Relaxed crystal structures

Cu2MgGeSe4 (I-42m), relaxed in r2SCAN+rVV10:
{"group": "I-42m", "cell": {"a": 5.699, "c": 10.997}, "sites": [["Cu", "4d", 0, 0.5, 0.25], ["Mg", "2a", 0, 0, 0], ["Ge", "2b", 0, 0, 0.5], ["Se", "8i", 0.2359, 0.2359, 0.3675]]}

Cu2CdGeTe3S (Cm), relaxed in r2SCAN+rVV10:
{"group": "Cm", "cell": {"a": 8.445, "b": 8.477, "c": 7.086, "beta": 125.56}, "sites": [["Cu", "4b", 0, 0.2242, 0], ["Cd", "2a", 0.4713, 0, 0.4572], ["Ge", "2a", 0.0076, 0, 0.4664], ["Te", "2a", 0.6253, 0, 0.1921], ["Te", "4b", 0.1309, 0.2377, 0.7524], ["S", "2a", 0.0962, 0, 0.2144]]}

Ga4GeSb2Te (I-4), relaxed in r2SCAN+rVV10:
{"group": "I-4", "cell": {"a": 6.025, "c": 12.021}, "sites": [["Sb", "2a", 0, 0, 0], ["Ge", "2b", 0, 0, 0.5], ["Sb", "2c", 0, 0.5, 0.25], ["Te", "2d", 0, 0.5, 0.75], ["Ga", "8g", 0.2585, 0.2712, 0.1147]]}
